Relaxed structures from a DFT study of C on Te's site in free-standing monolayer 2H-MoTe2

They can include metastable forms and reference structures, such as a clean host or a free molecule. Learned potentials proposed many of the starting structures, and made any amorphous part.

A slab (CMo36Te71, charge -2), relaxed in r2SCAN+rVV10:
108
Lattice="21.2375 0 0 -10.6187 18.3922 0 0 0 20" pbc="T T F"
Te 0.003 2.048 7.973
Te 7.083 2.04 8.419
Te 10.623 2.042 8.438
Te 14.162 2.04 8.42
Te 3.537 2.059 8.366
Te 17.708 2.06 8.369
Te -1.777 5.099 8.368
Te 1.782 5.1 8.366
Te 5.32 5.115 8.401
Te 8.853 5.106 8.442
Te 12.392 5.105 8.444
Te 15.924 5.114 8.403
Te -3.533 8.179 8.42
Te 0.003 8.175 8.393
Te 3.539 8.179 8.418
Te 7.079 8.178 8.441
Te 10.622 8.175 8.446
Te 14.166 8.178 8.443
Te -5.303 11.242 8.437
Te -1.765 11.242 8.434
Te 1.771 11.242 8.433
Te 5.31 11.243 8.436
Te 8.847 11.243 8.442
Te 12.397 11.243 8.443
Te -7.072 14.308 8.418
Te -3.536 14.308 8.435
Te 0.003 14.307 8.432
Te 3.542 14.308 8.435
Te 7.078 14.308 8.418
Te 10.622 14.297 8.4
Te -8.864 17.369 8.37
Te -5.309 17.373 8.393
Te -1.766 17.371 8.434
Te 1.774 17.371 8.435
Te 5.316 17.374 8.394
Te 8.871 17.37 8.371
Mo 0.004 0.252 10.076
Mo -1.556 2.948 10.073
Mo 1.564 2.948 10.071
Mo 3.532 0.008 10.156
Mo 10.622 0.001 10.229
Mo 17.712 0.008 10.158
Mo 5.313 3.085 10.188
Mo 8.846 3.055 10.228
Mo 12.398 3.055 10.229
Mo 15.931 3.086 10.19
Mo 0.003 6.122 10.156
Mo 3.559 6.124 10.188
Mo 7.073 6.127 10.223
Mo 10.622 6.129 10.236
Mo 14.171 6.127 10.225
Mo 17.684 6.124 10.19
Mo -5.293 9.199 10.228
Mo -1.754 9.185 10.212
Mo 1.76 9.186 10.211
Mo 5.3 9.198 10.227
Mo 8.849 9.198 10.235
Mo 12.394 9.198 10.236
Mo -7.067 12.274 10.228
Mo -3.536 12.263 10.228
Mo 0.003 12.266 10.226
Mo 3.542 12.263 10.228
Mo 7.074 12.274 10.227
Mo 10.622 12.274 10.223
Mo -5.312 15.346 10.212
Mo -1.764 15.327 10.227
Mo 1.771 15.327 10.227
Mo 5.319 15.346 10.212
Mo 8.868 15.314 10.189
Mo 12.376 15.314 10.189
Mo -3.554 18.389 10.212
Mo 3.561 18.389 10.213
C 0.005 2.049 10.952
Te 3.413 2.07 11.917
Te 17.832 2.07 11.919
Te -1.722 4.988 11.918
Te 1.729 4.987 11.917
Te -8.932 17.47 11.917
Te 8.94 17.47 11.917
Te 7.041 2.042 12.004
Te 10.622 2.041 12.022
Te 14.203 2.042 12.006
Te 5.286 5.095 12.003
Te 8.841 5.102 12.019
Te 12.403 5.102 12.02
Te 15.957 5.096 12.005
Te -3.513 8.143 12.005
Te 0.004 8.117 11.993
Te 3.52 8.142 12.003
Te 7.069 8.17 12.018
Te 10.622 8.176 12.027
Te 14.175 8.171 12.02
Te -5.303 11.243 12.022
Te -1.763 11.226 12.012
Te 1.77 11.226 12.012
Te 5.309 11.243 12.021
Te 8.85 11.255 12.018
Te 12.394 11.255 12.018
Te -7.094 14.343 12.005
Te -3.549 14.318 12.011
Te 0.003 14.307 12.022
Te 3.555 14.317 12.011
Te 7.1 14.342 12.005
Te 10.622 14.335 12.005
Te -5.358 17.402 11.993
Te -1.782 17.377 12.012
Te 1.789 17.377 12.012
Te 5.365 17.401 11.994

A slab (CMo36Te71, charge -2, net moment 2 μB), relaxed in r2SCAN+rVV10:
108
Lattice="21.2375 0 0 -10.6187 18.3922 0 0 0 20" pbc="T T F"
Te 0 2.044 7.986
Te 3.543 2.046 8.346
Te 17.694 2.046 8.349
Te -1.774 5.111 8.348
Te 1.774 5.113 8.344
Te -8.85 17.366 8.347
Te 8.849 17.365 8.345
Te 7.083 2.04 8.406
Te 10.617 2.043 8.427
Te 14.151 2.038 8.408
Te 5.311 5.111 8.394
Te 8.85 5.107 8.431
Te 12.388 5.106 8.432
Te 15.928 5.109 8.398
Te -3.538 8.183 8.408
Te 0 8.188 8.38
Te 3.538 8.181 8.406
Te 7.078 8.176 8.43
Te 10.619 8.174 8.436
Te 14.161 8.176 8.432
Te -5.31 11.242 8.427
Te -1.77 11.245 8.422
Te 1.769 11.244 8.422
Te 5.309 11.24 8.429
Te 8.847 11.24 8.43
Te 12.391 11.24 8.431
Te -7.074 14.303 8.406
Te -3.537 14.304 8.422
Te -0.002 14.306 8.421
Te 3.536 14.303 8.422
Te 7.073 14.303 8.406
Te 10.618 14.302 8.394
Te -5.299 17.364 8.379
Te -1.768 17.369 8.422
Te 1.765 17.368 8.422
Te 5.298 17.364 8.38
Mo -0.002 0.202 10.045
Mo -1.592 2.963 10.049
Mo 1.594 2.966 10.045
Mo 3.535 0.002 10.138
Mo 17.703 -0.001 10.139
Mo 0.003 6.126 10.138
Mo 10.617 0 10.216
Mo 5.296 3.066 10.172
Mo 8.84 3.057 10.215
Mo 12.393 3.056 10.216
Mo 15.939 3.061 10.173
Mo -3.53 6.123 10.173
Mo 3.533 6.119 10.17
Mo 7.068 6.125 10.21
Mo 10.619 6.129 10.224
Mo 14.17 6.124 10.211
Mo -5.299 9.196 10.216
Mo -1.76 9.188 10.198
Mo 1.762 9.186 10.197
Mo 5.298 9.19 10.215
Mo 8.847 9.197 10.224
Mo 12.39 9.197 10.224
Mo -7.077 12.274 10.215
Mo -3.541 12.263 10.216
Mo 0 12.265 10.214
Mo 3.539 12.262 10.215
Mo 7.078 12.275 10.215
Mo 10.618 12.274 10.21
Mo -8.856 15.337 10.172
Mo -5.315 15.34 10.197
Mo -1.769 15.327 10.214
Mo 1.766 15.325 10.214
Mo 5.314 15.339 10.197
Mo 8.857 15.338 10.17
Mo -3.554 18.39 10.197
Mo 3.552 18.388 10.198
C 0 2.045 10.867
Te 3.41 2.056 11.898
Te 17.825 2.054 11.9
Te -1.715 4.994 11.9
Te 1.717 4.992 11.899
Te -8.924 17.476 11.898
Te 8.924 17.474 11.899
Te 7.038 2.041 11.988
Te 10.616 2.042 12.007
Te 14.196 2.039 11.988
Te 5.274 5.091 11.98
Te 8.836 5.102 12.005
Te 12.401 5.102 12.005
Te 15.964 5.089 11.979
Te -3.517 8.144 11.988
Te 0 8.126 11.975
Te 3.516 8.139 11.987
Te 7.067 8.167 12.006
Te 10.619 8.175 12.014
Te 14.171 8.167 12.005
Te -5.309 11.243 12.007
Te -1.768 11.227 11.998
Te 1.767 11.225 11.997
Te 5.309 11.24 12.004
Te 8.849 11.254 12.006
Te 12.388 11.254 12.005
Te -7.098 14.342 11.989
Te -3.552 14.316 11.998
Te -0.001 14.306 12.007
Te 3.551 14.314 11.997
Te 7.098 14.343 11.987
Te 10.617 14.345 11.98
Te -5.353 17.396 11.976
Te -1.785 17.376 11.998
Te 1.782 17.375 11.998
Te 5.351 17.394 11.976

A slab (CMo36Te71, charge -2), relaxed in HSE06:
108
Lattice="21.0747 0 0 -10.5374 18.2512 0 0 0 20" pbc="T T F"
Te -0.001 2.037 7.987
Te 3.504 2.04 8.372
Te 7.022 2.023 8.423
Te 10.537 2.025 8.437
Te 14.052 2.023 8.423
Te 17.57 2.039 8.371
Te -1.764 5.062 8.37
Te 1.764 5.062 8.37
Te 5.277 5.074 8.401
Te 8.782 5.064 8.442
Te 12.292 5.064 8.443
Te 15.798 5.074 8.401
Te -3.509 8.113 8.422
Te 0 8.115 8.392
Te 3.509 8.114 8.422
Te 7.021 8.114 8.442
Te 10.537 8.11 8.445
Te 14.053 8.114 8.442
Te -5.267 11.154 8.437
Te -1.756 11.155 8.436
Te 1.755 11.155 8.436
Te 5.266 11.154 8.437
Te 8.775 11.153 8.444
Te 12.298 11.153 8.444
Te -7.023 14.196 8.421
Te -3.513 14.197 8.438
Te 0 14.196 8.433
Te 3.513 14.197 8.438
Te 7.022 14.196 8.421
Te 10.537 14.181 8.402
Te -8.803 17.237 8.382
Te -5.273 17.237 8.395
Te -1.758 17.236 8.436
Te 1.757 17.236 8.437
Te 5.273 17.237 8.396
Te 8.802 17.236 8.383
Mo 0 0.266 10.081
Mo -1.553 2.93 10.067
Mo 1.551 2.93 10.067
Mo 3.506 0.006 10.156
Mo 10.537 0.001 10.222
Mo 17.567 0.006 10.156
Mo 8.776 3.03 10.221
Mo 12.298 3.03 10.221
Mo 5.266 3.066 10.183
Mo 15.808 3.066 10.183
Mo -0.001 6.082 10.152
Mo 3.533 6.072 10.183
Mo 7.015 6.078 10.216
Mo 10.537 6.081 10.228
Mo 14.059 6.078 10.216
Mo 17.542 6.072 10.183
Mo -5.258 9.127 10.221
Mo -1.743 9.114 10.206
Mo 1.742 9.114 10.206
Mo 5.257 9.127 10.221
Mo 8.779 9.124 10.228
Mo 12.295 9.124 10.228
Mo -7.016 12.176 10.222
Mo -3.514 12.166 10.222
Mo 0 12.172 10.221
Mo 3.514 12.166 10.222
Mo 7.015 12.176 10.222
Mo 10.537 12.174 10.218
Mo -5.277 15.227 10.207
Mo -1.753 15.208 10.221
Mo 1.753 15.208 10.221
Mo 5.276 15.227 10.208
Mo 8.801 15.184 10.187
Mo 12.273 15.184 10.186
Mo -3.532 18.245 10.207
Mo 3.532 18.245 10.207
C -0.001 2.037 10.954
Te 3.384 2.054 11.907
Te 17.69 2.053 11.907
Te -1.713 4.953 11.906
Te 1.712 4.953 11.906
Te -8.868 17.33 11.905
Te 8.867 17.33 11.905
Te 6.982 2.026 11.989
Te 10.537 2.025 12.008
Te 14.092 2.026 11.989
Te 5.245 5.057 11.992
Te 8.77 5.061 12.004
Te 12.304 5.061 12.004
Te 15.829 5.057 11.992
Te -3.491 8.077 11.989
Te 0 8.058 11.982
Te 3.49 8.077 11.989
Te 7.012 8.105 12.004
Te 10.537 8.11 12.013
Te 14.062 8.106 12.004
Te -1.753 11.139 11.998
Te 1.753 11.138 11.998
Te -5.266 11.154 12.009
Te 5.265 11.154 12.009
Te 8.778 11.163 12.004
Te 12.296 11.163 12.004
Te -7.043 14.228 11.994
Te -3.526 14.206 11.998
Te 0 14.196 12.01
Te 3.525 14.206 11.998
Te 7.042 14.228 11.994
Te 10.537 14.214 11.996
Te -1.772 17.243 11.998
Te 1.771 17.243 11.998
Te -5.319 17.265 11.984
Te 5.318 17.265 11.984

A slab (CMo36Te71, charge +1, net moment 1 μB), relaxed in HSE06:
108
Lattice="21.0747 0 0 -10.5374 18.2512 0 0 0 20" pbc="T T F"
Te 0 2.04 8.059
Te -1.775 5.11 8.24
Te 1.773 5.108 8.243
Te -8.757 17.203 8.25
Te 3.527 2.037 8.288
Te 7.034 2.033 8.341
Te 14.039 2.034 8.341
Te 17.547 2.039 8.288
Te 5.275 5.076 8.325
Te 15.796 5.077 8.323
Te -3.524 8.125 8.332
Te 0 8.133 8.312
Te 3.523 8.124 8.332
Te -5.272 11.151 8.348
Te -1.759 11.163 8.341
Te 1.759 11.163 8.342
Te 5.271 11.151 8.35
Te -7.019 14.181 8.335
Te -3.509 14.194 8.344
Te 0 14.2 8.348
Te 3.509 14.195 8.345
Te 7.019 14.181 8.336
Te 10.537 14.175 8.313
Te -5.249 17.23 8.312
Te 5.25 17.23 8.312
Te 8.759 17.205 8.253
Te 10.537 2.033 8.357
Te 8.784 5.07 8.36
Te 12.288 5.07 8.359
Te 7.03 8.11 8.355
Te 10.536 8.106 8.358
Te 14.042 8.111 8.353
Te 8.78 11.143 8.351
Te 12.293 11.143 8.351
Te -1.753 17.242 8.353
Te 1.753 17.243 8.353
Mo 0.004 0.055 9.975
Mo -1.659 3.056 9.983
Mo 1.658 3.052 9.981
Mo 7.008 0.007 10.126
Mo 10.537 0.008 10.143
Mo 14.067 0.007 10.127
Mo 5.247 3.044 10.104
Mo 8.775 3.041 10.145
Mo 12.298 3.042 10.145
Mo 15.827 3.047 10.104
Mo -3.498 6.067 10.094
Mo -0.004 6.054 10.054
Mo 3.495 6.068 10.096
Mo 7.014 6.079 10.138
Mo 14.059 6.079 10.137
Mo -1.758 9.121 10.116
Mo 1.757 9.12 10.116
Mo 5.268 9.121 10.137
Mo 8.783 9.122 10.147
Mo 12.289 9.122 10.146
Mo 15.804 9.121 10.136
Mo -3.517 12.168 10.135
Mo 0 12.169 10.133
Mo 3.517 12.168 10.136
Mo 7.028 12.167 10.136
Mo 10.536 12.173 10.13
Mo 14.046 12.167 10.135
Mo -5.274 15.22 10.12
Mo -1.758 15.211 10.137
Mo 1.758 15.211 10.137
Mo 5.275 15.222 10.121
Mo 8.8 15.227 10.091
Mo 12.275 15.226 10.09
Mo -7.043 18.242 10.068
Mo 7.042 18.245 10.069
Mo 10.536 6.084 10.151
C -0.009 1.96 10.52
Te 3.396 2.036 11.822
Te 17.677 2.039 11.823
Te -8.835 17.307 11.847
Te 8.837 17.31 11.845
Te 6.989 2.033 11.916
Te 10.537 2.031 11.936
Te 14.085 2.034 11.915
Te -1.708 5.002 11.854
Te 1.703 5 11.851
Te 5.236 5.061 11.907
Te 8.771 5.068 11.934
Te 12.302 5.069 11.933
Te 15.836 5.062 11.907
Te -3.499 8.088 11.903
Te -0.001 8.07 11.878
Te 3.497 8.087 11.905
Te 7.018 8.106 11.93
Te 10.536 8.111 11.941
Te 14.054 8.107 11.93
Te -1.756 11.144 11.915
Te 1.755 11.143 11.915
Te -5.271 11.153 11.925
Te 5.27 11.153 11.926
Te 8.783 11.159 11.928
Te 12.29 11.16 11.927
Te -7.046 14.22 11.9
Te -3.524 14.201 11.918
Te 0 14.196 11.925
Te 3.524 14.202 11.919
Te 7.047 14.221 11.901
Te 10.538 14.218 11.9
Te -1.77 17.244 11.92
Te 1.77 17.245 11.921
Te -5.304 17.253 11.898
Te 5.304 17.254 11.9

A slab (CMo36Te71), relaxed in HSE06:
108
Lattice="21.0747 0 0 -10.5374 18.2512 0 0 0 20" pbc="T T F"
Te 0 2.028 8.045
Te 3.539 2.024 8.284
Te 17.536 2.024 8.284
Te -1.766 5.095 8.284
Te 1.766 5.095 8.284
Te 5.276 5.074 8.344
Te 15.799 5.074 8.344
Te 0 8.136 8.33
Te 10.537 14.188 8.345
Te -8.764 17.217 8.284
Te -5.248 17.225 8.33
Te 5.248 17.225 8.33
Te 8.764 17.217 8.284
Te 7.038 2.027 8.355
Te 10.537 2.03 8.376
Te 14.037 2.027 8.355
Te 8.784 5.071 8.376
Te 12.291 5.071 8.376
Te -3.518 8.123 8.355
Te 3.518 8.123 8.355
Te 7.027 8.114 8.376
Te 10.537 8.112 8.384
Te 14.047 8.114 8.376
Te -5.271 11.153 8.376
Te -1.758 11.16 8.367
Te 1.758 11.16 8.367
Te 5.271 11.153 8.376
Te 8.781 11.151 8.376
Te 12.294 11.151 8.376
Te -7.018 14.185 8.355
Te -3.508 14.191 8.367
Te 0 14.196 8.37
Te 3.508 14.191 8.367
Te 7.018 14.185 8.355
Te -1.75 17.236 8.367
Te 1.75 17.236 8.367
Mo 0 0.105 9.987
Mo -1.666 2.99 9.987
Mo 1.665 2.989 9.987
Mo 3.508 0.003 10.081
Mo 7.018 0 10.14
Mo 14.057 0 10.14
Mo 17.567 0.003 10.081
Mo 5.248 3.035 10.112
Mo 15.827 3.036 10.113
Mo -3.496 6.069 10.112
Mo 0 6.078 10.081
Mo 3.496 6.069 10.112
Mo -1.752 9.12 10.14
Mo 1.752 9.12 10.14
Mo -8.786 15.231 10.113
Mo -5.272 15.216 10.14
Mo 5.272 15.216 10.141
Mo 8.786 15.231 10.113
Mo 10.537 0.001 10.159
Mo 8.775 3.042 10.159
Mo 12.3 3.042 10.159
Mo 7.017 6.08 10.154
Mo 10.537 6.082 10.168
Mo 14.057 6.08 10.154
Mo -5.265 9.12 10.159
Mo 5.265 9.12 10.159
Mo 8.78 9.127 10.168
Mo 12.295 9.127 10.168
Mo -7.028 12.174 10.159
Mo -3.513 12.167 10.159
Mo 0 12.167 10.157
Mo 3.513 12.167 10.159
Mo 7.028 12.174 10.159
Mo 10.537 12.176 10.155
Mo -1.757 15.21 10.156
Mo 1.757 15.21 10.157
C 0 2.028 10.621
Te 3.403 2.031 11.846
Te 17.671 2.031 11.847
Te -1.704 4.974 11.846
Te 1.704 4.974 11.846
Te -8.838 17.331 11.846
Te 8.838 17.331 11.846
Te 6.988 2.028 11.925
Te 10.537 2.029 11.945
Te 14.086 2.028 11.925
Te 5.236 5.051 11.915
Te 8.77 5.066 11.949
Te 12.304 5.066 11.949
Te 15.838 5.051 11.915
Te -3.494 8.08 11.925
Te 0 8.074 11.911
Te 3.494 8.08 11.925
Te 7.016 8.104 11.949
Te 14.058 8.104 11.949
Te -1.755 11.141 11.938
Te 1.755 11.141 11.938
Te -5.269 11.153 11.945
Te 5.269 11.153 11.946
Te 8.783 11.165 11.949
Te 12.291 11.165 11.949
Te -7.043 14.227 11.925
Te -3.523 14.203 11.938
Te 0 14.196 11.944
Te 3.523 14.203 11.939
Te 7.043 14.227 11.925
Te 10.537 14.233 11.916
Te -1.767 17.243 11.938
Te 1.767 17.243 11.938
Te -5.301 17.256 11.911
Te 5.301 17.256 11.911
Te 10.537 8.112 11.955

A slab (CMo36Te71, charge -1, net moment 1 μB), relaxed in HSE06:
108
Lattice="21.0747 0 0 -10.5374 18.2512 0 0 0 20" pbc="T T F"
Te 0 2.029 7.999
Te 3.518 2.03 8.342
Te 17.557 2.03 8.342
Te -1.761 5.074 8.342
Te 1.76 5.074 8.342
Te -8.781 17.232 8.343
Te 8.781 17.232 8.344
Te 7.03 2.024 8.404
Te 10.538 2.028 8.425
Te 14.045 2.025 8.405
Te 5.275 5.073 8.386
Te 8.783 5.068 8.426
Te 12.292 5.068 8.427
Te 15.8 5.073 8.387
Te -3.512 8.118 8.404
Te 0 8.129 8.375
Te 3.512 8.118 8.403
Te 7.025 8.114 8.426
Te 10.538 8.111 8.434
Te 14.05 8.114 8.427
Te -5.268 11.153 8.425
Te -1.757 11.159 8.418
Te 1.756 11.159 8.418
Te 5.268 11.154 8.424
Te 8.779 11.152 8.426
Te 12.296 11.152 8.426
Te -7.019 14.192 8.403
Te -3.508 14.193 8.419
Te 0 14.196 8.422
Te 3.508 14.193 8.418
Te 7.019 14.193 8.403
Te 10.537 14.189 8.385
Te -5.255 17.229 8.375
Te -1.752 17.235 8.418
Te 1.752 17.235 8.418
Te 5.255 17.23 8.375
Mo 0 0.199 10.041
Mo -1.588 2.945 10.039
Mo 1.587 2.945 10.039
Mo 3.513 0.001 10.129
Mo 17.562 0.001 10.129
Mo 0 6.085 10.128
Mo 10.537 0 10.208
Mo 5.254 3.05 10.161
Mo 8.774 3.037 10.207
Mo 12.301 3.037 10.207
Mo 15.821 3.05 10.162
Mo 3.512 6.068 10.161
Mo 7.015 6.078 10.201
Mo 10.537 6.081 10.216
Mo 14.06 6.078 10.202
Mo 17.563 6.067 10.162
Mo -5.261 9.122 10.207
Mo -1.747 9.118 10.189
Mo 1.747 9.118 10.188
Mo 5.261 9.122 10.206
Mo 8.779 9.127 10.215
Mo 12.296 9.127 10.216
Mo -7.024 12.176 10.206
Mo -3.512 12.168 10.208
Mo 0 12.168 10.207
Mo 3.512 12.168 10.207
Mo 7.024 12.176 10.206
Mo 10.537 12.179 10.201
Mo -5.272 15.222 10.189
Mo -1.756 15.21 10.207
Mo 1.756 15.21 10.207
Mo 5.272 15.222 10.189
Mo 8.795 15.216 10.161
Mo 12.28 15.216 10.161
Mo -3.524 18.247 10.189
Mo 3.524 18.247 10.189
C 0 2.029 10.859
Te 3.39 2.039 11.885
Te 17.686 2.039 11.886
Te -1.703 4.959 11.885
Te 1.704 4.959 11.885
Te -8.851 17.337 11.885
Te 8.852 17.337 11.885
Te 6.982 2.027 11.972
Te 10.537 2.028 11.993
Te 14.092 2.027 11.972
Te 5.236 5.052 11.968
Te 8.769 5.064 11.994
Te 12.305 5.064 11.994
Te 15.838 5.052 11.969
Te -3.49 8.076 11.972
Te 0 8.066 11.962
Te 3.491 8.076 11.971
Te 7.013 8.104 11.993
Te 10.537 8.112 12.001
Te 14.061 8.105 11.994
Te -1.754 11.139 11.986
Te 1.755 11.139 11.986
Te -5.269 11.154 11.993
Te 5.268 11.154 11.992
Te 8.782 11.167 11.993
Te 12.293 11.167 11.993
Te -7.045 14.232 11.972
Te -3.525 14.205 11.986
Te 0 14.196 11.993
Te 3.525 14.204 11.985
Te 7.045 14.232 11.972
Te 10.537 14.232 11.968
Te -1.77 17.243 11.986
Te 1.77 17.243 11.986
Te -5.309 17.261 11.962
Te 5.309 17.26 11.962

A slab (CMo36Te71, charge +1, net moment 1 μB), relaxed in rev-vdW-DF2:
108
Lattice="21.2289 0 0 -10.6145 18.3848 0 0 0 20" pbc="T T F"
Te 0 2.044 8.004
Te 3.557 2.04 8.282
Te 7.086 2.043 8.347
Te 14.142 2.043 8.346
Te 17.672 2.041 8.28
Te -1.775 5.127 8.281
Te 1.775 5.128 8.282
Te 5.312 5.111 8.335
Te 15.917 5.111 8.335
Te -3.542 8.182 8.347
Te 0 8.193 8.321
Te 3.542 8.181 8.347
Te -7.07 14.291 8.345
Te 7.07 14.291 8.344
Te 10.615 14.293 8.331
Te -8.832 17.35 8.279
Te 8.831 17.349 8.278
Te -5.288 17.354 8.318
Te 5.288 17.354 8.316
Te 10.614 2.047 8.365
Te 8.847 5.109 8.367
Te 12.381 5.109 8.367
Te 7.078 8.173 8.367
Te 10.615 8.171 8.372
Te 14.151 8.173 8.367
Te -5.309 11.234 8.364
Te -1.771 11.241 8.356
Te 1.77 11.241 8.356
Te 5.31 11.234 8.364
Te 8.845 11.232 8.365
Te 12.384 11.233 8.365
Te -3.535 14.296 8.355
Te 0 14.3 8.357
Te 3.534 14.296 8.354
Te -1.764 17.363 8.355
Te 1.763 17.364 8.354
Mo -0.002 0.127 10.006
Mo -1.658 3.002 10.008
Mo 1.658 3.004 10.009
Mo 3.535 0.002 10.099
Mo 17.694 0.003 10.096
Mo 5.284 3.059 10.13
Mo 15.945 3.058 10.129
Mo -3.52 6.112 10.13
Mo -0.001 6.125 10.1
Mo 3.521 6.112 10.13
Mo -8.852 15.345 10.127
Mo 8.853 15.344 10.126
Mo 7.068 0 10.155
Mo 10.614 0.002 10.171
Mo 14.162 -0.002 10.154
Mo 8.839 3.063 10.174
Mo 12.39 3.065 10.174
Mo 7.068 6.125 10.17
Mo 10.614 6.129 10.183
Mo 14.161 6.124 10.17
Mo -5.303 9.188 10.174
Mo -1.763 9.187 10.156
Mo 1.763 9.188 10.156
Mo 5.302 9.188 10.174
Mo 8.846 9.192 10.182
Mo 12.384 9.194 10.182
Mo -7.078 12.264 10.173
Mo -3.539 12.258 10.171
Mo -0.001 12.257 10.169
Mo 3.54 12.257 10.171
Mo 7.079 12.264 10.172
Mo 10.614 12.267 10.167
Mo -5.311 15.33 10.154
Mo -1.769 15.322 10.168
Mo 1.769 15.323 10.168
Mo 5.31 15.331 10.153
C 0.003 2.042 10.695
Te 3.424 2.046 11.886
Te 17.805 2.046 11.885
Te -1.714 5.007 11.887
Te 1.714 5.009 11.888
Te -8.906 17.461 11.885
Te 8.904 17.46 11.884
Te 7.04 2.043 11.965
Te 10.615 2.043 11.984
Te 14.189 2.042 11.964
Te 5.275 5.089 11.958
Te 8.835 5.103 11.988
Te 12.394 5.104 11.988
Te 15.954 5.089 11.957
Te -3.519 8.141 11.965
Te 0 8.135 11.954
Te 3.519 8.141 11.965
Te 7.068 8.165 11.988
Te 10.615 8.172 11.996
Te 14.161 8.165 11.988
Te -5.307 11.237 11.984
Te -1.768 11.225 11.977
Te 1.768 11.226 11.976
Te 5.308 11.237 11.984
Te 8.847 11.247 11.986
Te 12.381 11.248 11.986
Te -7.095 14.333 11.963
Te -3.548 14.308 11.975
Te 0.001 14.301 11.981
Te 3.548 14.308 11.974
Te 7.094 14.333 11.962
Te 10.614 14.337 11.954
Te -5.34 17.383 11.953
Te -1.78 17.369 11.976
Te 1.78 17.369 11.975
Te 5.341 17.383 11.951

A slab (CMo36Te71), relaxed in rev-vdW-DF2:
108
Lattice="21.2289 0 0 -10.6145 18.3848 0 0 0 20" pbc="T T F"
Te 0 2.042 8.005
Te 3.559 2.039 8.285
Te 14.142 2.041 8.35
Te 17.67 2.039 8.285
Te -1.776 5.126 8.286
Te 1.775 5.127 8.285
Te 5.312 5.11 8.337
Te 15.916 5.11 8.338
Te 0 8.194 8.323
Te 10.615 14.293 8.338
Te -8.831 17.348 8.285
Te 8.831 17.348 8.285
Te -5.286 17.351 8.322
Te 5.287 17.352 8.322
Te 7.087 2.041 8.35
Te 10.614 2.045 8.369
Te 8.847 5.108 8.37
Te 12.381 5.108 8.371
Te -3.542 8.181 8.351
Te 3.542 8.181 8.35
Te 7.078 8.173 8.371
Te 10.615 8.171 8.377
Te 14.151 8.173 8.371
Te -5.31 11.234 8.37
Te -1.771 11.241 8.362
Te 1.771 11.241 8.362
Te 5.309 11.234 8.369
Te 8.845 11.233 8.37
Te 12.384 11.233 8.371
Te -7.069 14.29 8.35
Te -3.534 14.294 8.361
Te 0 14.299 8.363
Te 3.534 14.295 8.361
Te 7.069 14.29 8.35
Te -1.763 17.362 8.361
Te 1.763 17.362 8.361
Mo 0.001 0.129 10.009
Mo -1.657 2.998 10.01
Mo 1.656 2.999 10.009
Mo 3.538 0 10.099
Mo 17.691 0.001 10.1
Mo 5.286 3.06 10.131
Mo 15.943 3.06 10.131
Mo -3.524 6.112 10.131
Mo 0 6.128 10.1
Mo 3.523 6.112 10.131
Mo -8.851 15.342 10.131
Mo 8.852 15.342 10.131
Mo 10.614 0.001 10.175
Mo 14.161 -0.002 10.157
Mo 8.839 3.063 10.176
Mo 12.39 3.063 10.176
Mo 7.067 6.123 10.171
Mo 10.614 6.127 10.185
Mo 14.162 6.123 10.172
Mo -5.303 9.187 10.177
Mo -1.763 9.185 10.158
Mo 1.763 9.186 10.158
Mo 5.302 9.187 10.176
Mo 8.845 9.194 10.185
Mo 12.385 9.193 10.185
Mo -7.079 12.263 10.177
Mo -3.539 12.256 10.176
Mo 0 12.256 10.173
Mo 3.54 12.256 10.175
Mo 7.079 12.263 10.176
Mo 10.614 12.267 10.172
Mo -5.31 15.329 10.158
Mo -1.769 15.321 10.173
Mo 1.769 15.32 10.172
Mo 5.31 15.329 10.157
Mo -3.546 18.383 10.157
C 0 2.042 10.699
Te 3.425 2.045 11.884
Te 17.803 2.045 11.884
Te -1.715 5.007 11.884
Te 1.714 5.007 11.884
Te -8.903 17.461 11.884
Te 8.904 17.461 11.884
Te 7.04 2.042 11.964
Te 10.614 2.043 11.984
Te 14.189 2.042 11.965
Te 5.275 5.088 11.958
Te 8.834 5.103 11.988
Te 12.394 5.103 11.987
Te 15.954 5.088 11.958
Te -3.519 8.139 11.965
Te 0 8.134 11.954
Te 3.519 8.139 11.965
Te 7.067 8.164 11.987
Te 10.614 8.171 11.995
Te 14.161 8.163 11.988
Te -5.308 11.235 11.986
Te -1.768 11.223 11.978
Te 1.768 11.223 11.977
Te 5.308 11.235 11.985
Te 8.847 11.247 11.988
Te 12.381 11.246 11.988
Te -7.094 14.332 11.965
Te -3.548 14.306 11.978
Te 0 14.299 11.983
Te 3.548 14.306 11.977
Te 7.094 14.331 11.964
Te 10.615 14.337 11.957
Te -5.338 17.382 11.953
Te -1.78 17.369 11.977
Te 1.78 17.369 11.977
Te 5.339 17.382 11.953
